Relaxed surfaces of TiAlMo3N6 (P6322)

Miller indices refer to the conventional cell with roughly a = 5.0 Å, c = 10.1 Å. A slab's termination, or an adsorbate's site, needn't be the most stable one. Unless it was free, the lattice is the bulk crystal's, which may come from another functional.

A (0001) slab (8 Al, 24 Mo, 48 N and 8 Ti atoms), relaxed in PBEsol:
88
Lattice="4.9548 0 0 0 8.582 0 0 0 34.9368" pbc="T T F"
Al 4.849 2.731 7.455
Ti 4.937 5.685 7.647
N 0.809 1.502 8.608
N 0.783 4.27 8.593
N 3.348 5.722 8.617
N 0.816 7.101 8.578
N 3.306 0.008 8.695
N 3.354 2.848 8.668
Mo 1.644 0.015 9.811
Mo 4.132 1.403 9.913
Mo 1.683 2.88 9.861
Mo 4.108 4.275 9.945
Mo 1.691 5.703 9.895
Mo 4.126 7.206 9.892
N 3.223 0.035 11.197
N 0.889 1.458 11.167
N 3.292 2.795 11.217
N 0.807 4.327 11.205
N 3.369 5.769 11.211
N 0.837 7.114 11.168
Al 2.468 1.429 12.401
Ti 0.007 2.863 12.38
Al 0.005 5.735 12.401
Ti 2.464 7.156 12.379
N 1.715 0.036 13.648
N 4.069 1.476 13.647
N 1.645 2.787 13.647
N 4.201 4.328 13.64
N 1.588 5.769 13.641
N 4.124 7.085 13.643
Mo 3.345 0.004 14.942
Mo 0.803 1.397 14.943
Mo 3.283 2.902 14.941
Mo 0.87 4.295 14.94
Mo 3.282 5.689 14.938
Mo 0.804 7.194 14.942
N 4.126 1.507 16.24
N 1.591 2.826 16.24
N 4.193 4.26 16.239
N 1.652 5.798 16.24
N 4.066 7.119 16.24
N 1.715 8.552 16.241
Ti 2.477 1.434 17.473
Al 0.001 2.865 17.468
Ti 0 5.725 17.463
Al 2.477 7.156 17.469
N 0.826 1.507 18.697
N 3.366 2.828 18.697
N 0.763 4.261 18.696
N 3.306 5.798 18.696
N 0.887 7.117 18.697
N 3.239 8.551 18.698
Mo 1.607 0.004 19.997
Mo 4.151 1.398 19.999
Mo 1.673 2.903 19.995
Mo 4.087 4.295 19.995
Mo 1.675 5.688 19.994
Mo 4.149 7.193 19.996
N 3.231 0.037 21.297
N 0.89 1.478 21.296
N 3.308 2.794 21.294
N 0.762 4.327 21.288
N 3.364 5.767 21.29
N 0.833 7.078 21.29
Al 2.472 1.444 22.536
Al 0.009 5.72 22.535
Ti 0.013 2.865 22.557
Ti 2.471 7.154 22.557
N 1.67 0.036 23.732
N 4.064 1.478 23.726
N 4.209 4.326 23.74
N 4.14 7.086 23.72
N 1.641 2.822 23.769
N 1.588 5.749 23.77
Mo 0.786 1.412 25.042
Mo 3.306 2.915 25.044
Mo 3.3 5.694 25.024
Mo 3.324 8.566 24.992
Mo 0.833 4.306 25.126
Mo 0.794 7.171 25.076
N 4.126 4.299 26.242
N 4.085 1.431 26.32
N 1.668 5.793 26.328
N 4.078 7.139 26.269
N 1.695 8.561 26.343
N 1.662 2.81 26.359
Ti 2.495 1.394 27.29
Al 2.583 7.022 27.482

A (0001) slab (4 Al, 12 Mo, 24 N and 4 Ti atoms), relaxed in PBEsol with the first 22 atoms held:
44
Lattice="4.9548 0 0 -2.4774 4.291 0 0 0 33.709" pbc="T T F"
Al 2.477 1.43 12.409
Ti 0 2.861 12.409
N 1.716 0.036 13.637
N 4.066 1.469 13.637
N 1.65 2.787 13.637
Mo 3.348 0 14.939
Mo 0.803 1.391 14.939
Mo -1.674 2.9 14.939
N -0.827 1.504 16.241
N 1.588 2.822 16.241
N -0.761 4.256 16.241
Ti 2.477 1.43 17.468
Al 0 2.861 17.468
N 0.827 1.504 18.696
N -1.588 2.822 18.696
N 0.761 4.256 18.696
Mo 1.607 0 19.998
Mo -0.803 1.391 19.998
Mo 1.674 2.9 19.998
N 3.238 0.036 21.3
N 0.889 1.469 21.3
N 3.305 2.787 21.3
Al 0 2.861 7.305
Ti 2.477 1.43 7.571
N 0.831 1.48 8.55
N -1.611 2.832 8.55
N 0.781 4.271 8.55
Mo -0.8 1.396 9.899
Mo 1.669 2.901 9.899
Mo -0.869 4.286 9.899
N 3.24 0.042 11.202
N 0.894 1.464 11.202
N 3.298 2.785 11.202
Al 2.477 1.43 22.569
Ti 0 2.861 22.688
N 1.704 0.033 23.748
N 4.074 1.46 23.748
N 1.654 2.798 23.748
Mo 0.811 1.407 25.111
Mo -1.665 2.885 25.111
Mo 0.853 4.29 25.111
N 1.678 0.008 26.223
N 4.108 1.449 26.223
N 1.646 2.834 26.223

A (10-12) slab (8 Al, 24 Mo, 48 N and 8 Ti atoms), relaxed in PBEsol:
88
Lattice="4.9548 0 0 0 13.2678 0 0 0 27.138" pbc="T T F"
N 3.88 3.943 7.383
N 3.426 10.529 7.411
N 4.194 0.18 7.828
Mo 3.295 2.07 7.791
N 3.19 6.854 7.848
Mo 4.156 8.739 7.818
Al 2.58 5.044 8.118
Ti 4.796 11.527 8.132
N 1.639 2.925 8.195
N 0.857 9.64 8.316
Mo 0.85 1.1 8.711
Mo 1.62 7.784 8.77
Ti 0.042 3.873 8.892
N 0.891 5.78 8.886
Al 2.369 10.606 9.045
N 1.653 12.412 8.965
N 4.185 2.086 9.585
N 3.317 8.798 9.551
Mo 3.286 0.198 9.762
Mo 4.151 6.826 9.754
N 3.342 4.944 9.968
N 4.092 11.57 9.983
N 1.582 1.143 10.636
N 0.837 7.717 10.682
Mo 1.674 5.822 10.859
Mo 0.818 12.488 10.887
N 0.767 3.946 11.12
N 1.705 10.612 11.071
Ti 2.483 8.727 11.293
Al 0.016 2.149 11.364
N 4.128 0.254 11.662
N 3.361 6.868 11.666
Mo 4.104 4.94 11.927
Mo 3.342 11.561 11.93
N 3.355 3 12.215
N 4.126 9.62 12.246
Ti 2.487 1.158 12.459
Al 0.015 7.794 12.482
N 0.773 5.936 12.75
N 1.724 12.541 12.801
Mo 1.672 4.043 13.001
Mo 0.812 10.671 13.003
N 0.841 2.152 13.229
N 1.599 8.78 13.252
N 3.319 4.955 13.909
N 4.076 11.594 13.886
Mo 4.15 3.064 14.137
Mo 3.289 9.703 14.135
N 4.201 7.833 14.337
N 3.25 1.171 14.388
Ti 0.01 5.949 14.679
Al 2.492 12.58 14.656
N 0.877 4.106 14.923
N 1.648 10.755 14.892
Mo 1.627 2.167 15.211
Mo 0.865 8.814 15.208
N 0.884 0.239 15.472
N 1.651 6.852 15.476
Al 2.494 4.958 15.774
Ti 0.006 11.647 15.845
N 3.245 3.161 16.018
N 4.183 9.762 16.067
Mo 4.152 1.284 16.279
Mo 3.295 7.886 16.251
N 4.059 5.964 16.502
N 3.315 12.657 16.456
N 0.865 2.163 17.17
N 1.614 8.805 17.155
Mo 1.673 0.28 17.384
Mo 0.809 6.909 17.377
N 1.707 5.02 17.553
N 0.84 11.577 17.587
Al 4.847 9.769 18.093
Ti 2.52 3.234 18.246
N 4.13 7.963 18.173
N 3.368 1.327 18.252
Mo 3.328 6.006 18.427
Mo 4.098 12.591 18.368
N 3.334 10.734 18.822
N 4.117 4.181 18.943
Al 0.102 2.063 19.02
Ti 2.319 8.847 19.006
N 0.713 0.252 19.29
Mo 0.818 5.037 19.347
N 1.716 6.926 19.31
Mo 1.678 11.635 19.32
N 0.948 9.845 19.727
N 1.403 3.163 19.755

A (11-20) slab (10 Al, 30 Mo, 60 N and 10 Ti atoms), relaxed in PBEsol:
110
Lattice="8.582 0 0 0 10.1184 0 0 0 27.9578" pbc="T T F"
Mo 2.869 5.002 7.511
Mo 5.713 5.116 7.511
Mo 0 5.059 7.579
N 4.34 3.725 8.24
N 7.015 3.786 8.226
N 1.567 6.333 8.226
N 4.242 6.393 8.24
N 1.44 3.777 8.256
N 7.143 6.342 8.256
Al 5.742 2.544 9.113
Al 2.84 7.574 9.113
Ti 2.83 2.556 9.153
Ti 5.752 7.563 9.153
N 4.313 1.295 9.712
N 4.269 8.823 9.712
N 7.061 1.296 9.841
N 1.521 8.822 9.841
N 1.495 1.316 9.894
Mo 7.184 5.047 9.895
Mo 1.398 5.071 9.895
Mo 4.291 5.059 9.922
N 7.087 8.802 9.894
Mo 0 0 10.509
Mo 2.919 0.002 10.615
Mo 5.663 10.116 10.615
N 2.796 3.769 10.708
N 5.743 3.776 10.689
N 2.839 6.343 10.689
N 5.786 6.35 10.708
N 0.032 3.758 10.803
N 8.55 6.36 10.803
Al 1.41 2.503 11.5
Ti 7.155 2.471 11.458
Ti 1.427 7.647 11.458
Al 7.172 7.616 11.5
N 0.019 1.263 12.214
N 8.563 8.855 12.214
N 2.803 1.304 12.318
N 5.779 8.815 12.318
N 5.764 1.293 12.366
Mo 0 5.059 12.416
Mo 2.895 5.052 12.358
Mo 5.687 5.066 12.358
N 2.819 8.825 12.366
Mo 1.403 0.012 13.135
Mo 4.291 0 13.058
N 1.463 3.755 13.131
N 7.119 6.364 13.131
Mo 7.179 10.106 13.135
N 7.085 3.776 13.181
N 1.497 6.343 13.181
N 4.327 3.772 13.256
N 4.255 6.347 13.256
Ti 2.869 2.53 13.979
Al 5.752 2.53 13.979
Al 2.83 7.589 13.979
Ti 5.713 7.589 13.979
N 4.327 1.287 14.702
N 4.255 8.831 14.702
N 1.463 1.304 14.826
N 7.085 1.283 14.776
Mo 1.403 5.047 14.823
Mo 7.179 5.072 14.823
N 1.497 8.835 14.776
N 7.119 8.814 14.826
Mo 4.291 5.059 14.9
Mo 0 0 15.541
Mo 2.895 0.007 15.6
N 2.803 3.755 15.64
N 5.764 3.766 15.591
N 2.819 6.353 15.591
N 5.779 6.363 15.64
Mo 5.687 10.112 15.6
N 0.019 3.796 15.744
N 8.563 6.322 15.744
Al 1.41 2.557 16.457
Ti 7.155 2.588 16.5
Ti 1.427 7.53 16.5
Al 7.172 7.562 16.457
N 0.032 1.301 17.155
N 2.796 1.29 17.249
N 5.786 8.828 17.249
N 8.55 8.818 17.155
N 5.743 1.284 17.269
Mo 2.919 5.057 17.342
Mo 5.663 5.062 17.342
N 2.839 8.835 17.269
Mo 0 5.059 17.448
Mo 4.291 0 18.036
Mo 7.184 0.012 18.063
N 1.495 3.743 18.064
N 7.061 3.763 18.117
N 1.521 6.356 18.117
N 7.087 6.376 18.064
Mo 1.398 10.106 18.063
N 4.313 3.764 18.246
N 4.269 6.355 18.246
Ti 2.83 2.504 18.804
Al 5.742 2.515 18.844
Al 2.84 7.604 18.844
Ti 5.752 7.615 18.804
N 1.44 1.283 19.702
N 4.34 1.334 19.718
N 7.015 1.273 19.732
N 1.567 8.845 19.732
N 4.242 8.784 19.718
N 7.143 8.836 19.702
Mo 0 0 20.379
Mo 2.869 0.057 20.447
Mo 5.713 10.061 20.447

A (11-22) slab (10 Al, 30 Mo, 60 N and 10 Ti atoms), relaxed in PBEsol:
110
Lattice="8.582 0 0 0 11.2664 0 0 0 26.0467" pbc="T T F"
N 4.23 5.972 7.455
N 2.721 8.716 7.79
N 5.831 8.702 7.789
Mo 7.199 4.118 8.301
Mo 4.315 4.211 8.329
N 0.086 2.596 8.396
N 2.745 2.721 8.37
N 5.777 2.706 8.377
Mo 1.407 4.218 8.358
Al 2.842 6.928 8.393
Ti 5.603 6.895 8.445
N 0.013 10.953 8.521
Al 1.484 1.185 8.613
Ti 7.109 1.099 8.694
Mo 4.272 9.551 8.844
N 2.799 11.062 8.82
N 5.762 11.04 8.887
Mo 1.414 9.517 8.989
Mo 7.171 9.5 8.983
N 2.898 4.994 9.545
N 5.812 4.98 9.535
N 8.531 4.969 9.574
N 1.449 7.566 9.813
N 4.282 7.652 9.755
N 7.108 7.54 9.887
Mo 2.909 3.072 10.436
Mo 5.7 3.087 10.438
Mo 0.02 3.051 10.47
N 1.47 1.578 10.591
N 7.111 1.565 10.609
Ti 2.856 0.062 10.745
N 4.321 1.534 10.7
Ti 1.458 5.75 10.673
Al 5.689 0.086 10.819
Al 7.14 5.765 10.753
N 4.308 9.912 10.919
N 7.093 9.9 11.002
Mo 8.574 8.406 11.117
N 1.471 9.875 11.067
Mo 2.888 8.338 11.151
Mo 5.691 8.367 11.166
N 1.51 3.88 11.743
N 7.134 3.904 11.709
N 4.27 3.861 11.826
N 8.555 6.525 12.005
N 2.811 6.456 12.111
N 5.787 6.47 12.074
Mo 1.404 1.999 12.664
Mo 4.29 1.983 12.719
Mo 7.191 1.998 12.656
N 5.759 0.493 12.791
N 0.031 0.445 12.889
N 2.8 0.488 12.86
Al 2.829 4.636 13.023
Ti 5.746 4.636 13.023
Al 1.473 10.27 13.023
Ti 7.163 10.27 13.023
N 0.031 8.828 13.157
N 2.8 8.785 13.186
Mo 4.29 7.29 13.327
N 5.759 8.78 13.256
Mo 1.404 7.274 13.383
Mo 7.191 7.275 13.39
N 2.811 2.817 13.936
N 8.555 2.748 14.041
N 5.787 2.803 13.972
N 4.27 5.412 14.221
N 1.51 5.393 14.304
N 7.134 5.369 14.338
Mo 2.888 0.935 14.896
Mo 5.691 0.906 14.88
Mo 8.574 0.867 14.93
N 7.093 10.639 15.045
N 1.471 10.665 14.98
N 4.308 10.627 15.128
Al 5.689 9.187 15.228
Al 7.14 3.508 15.293
N 4.321 7.739 15.347
Ti 2.856 9.211 15.302
Ti 1.458 3.522 15.374
N 7.111 7.708 15.438
N 1.47 7.695 15.455
Mo 0.02 6.222 15.576
Mo 2.909 6.201 15.611
Mo 5.7 6.186 15.609
N 1.449 1.706 16.234
N 7.108 1.733 16.16
N 4.282 1.621 16.292
N 2.898 4.279 16.502
N 5.812 4.293 16.512
N 8.531 4.304 16.473
Mo 1.414 11.023 17.058
Mo 7.171 11.039 17.063
N 2.799 9.477 17.226
N 5.762 9.5 17.16
Mo 4.272 10.988 17.203
Al 1.484 8.088 17.433
Ti 7.109 8.174 17.353
N 0.013 9.587 17.526
Ti 5.603 2.378 17.602
Al 2.842 2.344 17.653
Mo 1.407 5.055 17.689
Mo 4.315 5.062 17.718
Mo 7.199 5.155 17.745
N 2.745 6.552 17.677
N 5.777 6.567 17.669
N 0.086 6.677 17.65
N 2.721 0.557 18.256
N 5.831 0.571 18.258
N 4.23 3.301 18.592
